Relaxed structures: BaSn0.5Ge0.5O3/SrHf0.5Ti0.5O3 on BaSn0.5Ge0.5O3(001)

Each layer is strained to the substrate's lattice, and an alloy is one ordered cell. In a superlattice, the layers' middles were held while the interfaces relaxed.

Bulk SrHf0.5Ti0.5O3, strained in its (001) plane, started from a⁻a⁻c⁺ tilts (SrHf0.5Ti0.5O3), relaxed in r2SCAN:
{"group": "P2_1/c", "cell": {"a": 5.692, "b": 5.692, "c": 9.774, "beta": 125.55}, "sites": [["Hf", "2a", 0, 0, 0], ["O", "4e", 0.2028, 0.0043, 0.2569], ["O", "4e", 0.272, 0.7312, 0.0281], ["O", "4e", 0.2975, 0.2432, 0.0282], ["Sr", "4e", 0.2535, 0.0096, 0.7503], ["Ti", "2d", 0.5, 0, 0.5]]}

Bulk SrHf0.5Ti0.5O3, strained in its (001) plane, started from a⁻a⁻c⁻ tilts (SrHf0.5Ti0.5O3), relaxed in r2SCAN:
{"group": "P-1", "cell": {"a": 5.653, "b": 5.653, "c": 5.659, "alpha": 90.74, "beta": 119.58, "gamma": 119.54}, "sites": [["Hf", "1a", 0, 0, 0], ["O", "2i", 0.0005, 0.773, 0.2856], ["O", "2i", 0.0562, 0.7434, 0.7989], ["O", "2i", 0.4874, 0.7147, 0.7139], ["Sr", "2i", 0.4962, 0.2497, 0.746], ["Ti", "1g", 0, 0.5, 0.5]]}

A superlattice of the two layers (11 Ba, 5 Ge, 6 Hf, 72 O, 6 Sn, 13 Sr and 7 Ti atoms), relaxed in r2SCAN:
120
Lattice="5.692 0 0 0 5.692 0 -0.0288 0 47.9008" pbc="T T T"
O 4.248 1.468 0.027
O 4.228 4.253 0.032
Ba 2.851 0.006 2.018
O 2.801 2.848 1.977
Ba 0.008 2.851 2.017
O 0.044 0.005 2.086
Ge 0.009 0.003 4.018
O 1.371 1.372 4.03
O 4.327 1.371 3.997
Sn 2.846 2.849 4.026
O 1.372 4.328 4.029
O 4.328 4.326 3.996
O 5.683 0.002 5.949
Ba 2.848 0.002 6.02
Ba 0.001 2.847 6.02
O 2.853 2.847 6.096
Sn 0 0 8.021
O 1.475 1.475 8.021
O 4.217 1.475 8.021
Ge 2.846 2.846 8.021
O 1.475 4.217 8.021
O 4.217 4.217 8.021
Ba 2.846 0 10.026
Ba 0 2.846 10.026
O 2.846 2.846 9.951
O 0 0 10.101
Ge 0 0 12.031
O 1.371 1.371 12.031
O 4.321 1.371 12.031
Sn 2.846 2.846 12.031
O 1.371 4.321 12.031
O 4.321 4.321 12.031
O 0 0 13.961
Ba 2.846 0 14.036
Ba 0 2.846 14.036
O 2.846 2.846 14.111
O 1.471 1.473 16.034
O 4.216 1.474 16.048
Ge 2.84 2.843 16.037
O 1.47 4.213 16.037
Sn -0.002 5.69 16.041
O 4.215 4.214 16.05
Ba -0.004 2.842 18.046
O 2.824 2.84 17.964
Ba 2.84 5.687 18.048
O 0.019 0.001 18.12
O 4.294 1.345 20.045
Sn 2.845 2.84 20.035
O 4.307 4.323 20.03
O 1.38 1.349 20.11
O 1.387 4.338 20.102
Ge 5.673 5.684 20.056
O 5.604 5.678 21.942
Ba -0.004 2.834 22.024
Sr 2.83 5.672 21.981
O 2.917 2.866 22.066
O 1.552 1.367 23.925
O 1.428 4.186 23.979
Hf 0.005 5.681 24.034
Ti 2.822 2.83 24.053
O 4.295 1.506 24.174
O 4.19 4.278 24.175
Sr -0.006 2.82 26.022
O 2.617 2.821 25.976
Sr 2.839 5.677 25.993
O 0.228 0.039 26.078
O 4.188 1.275 27.836
O 4.415 4.19 27.815
Ti 5.671 0.017 28.015
Hf 2.846 2.859 28.024
O 1.269 1.501 28.216
O 1.491 4.414 28.196
Sr 2.818 0.066 30.001
Sr 0.01 2.916 30.001
O 5.393 5.657 29.952
O 3.135 2.823 30.064
O 1.378 1.53 31.773
O 1.522 4.308 31.772
Hf -0.011 0 31.997
Ti 2.835 2.846 31.997
O 4.148 1.384 32.221
O 4.292 4.162 32.22
O 2.525 2.871 33.93
O 0.295 0.025 34.04
Sr 5.661 2.791 33.987
Sr 2.851 5.637 33.983
O 4.219 1.316 35.749
O 4.364 4.23 35.748
Ti -0.015 0 35.973
Hf 2.831 2.846 35.973
O 1.297 1.462 36.197
O 1.442 4.376 36.196
O 5.366 5.667 37.906
Sr 2.81 0.055 37.963
O 3.137 2.821 38.016
Sr 0.001 2.901 37.959
O 1.364 1.531 39.728
O 1.517 4.31 39.727
Ti 2.83 2.841 39.94
Hf -0.022 5.687 39.946
O 4.132 1.375 40.163
O 4.29 4.152 40.164
Sr 5.655 2.771 41.94
O 2.533 2.874 41.872
Sr 2.838 5.62 41.935
O 0.257 0.031 41.991
O 4.15 1.262 43.745
O 4.406 4.175 43.742
Hf 2.816 2.835 43.902
Ti -0.003 5.681 43.927
O 1.226 1.524 44.095
O 1.495 4.438 44.091
Sr 2.829 0.027 45.928
Sr -0.022 2.881 45.926
O 5.453 5.669 45.856
O 3.006 2.843 45.956
O 1.432 1.452 47.756
O 1.418 4.237 47.762
Sn -0.026 0.008 47.89
Ti 2.855 2.856 47.859
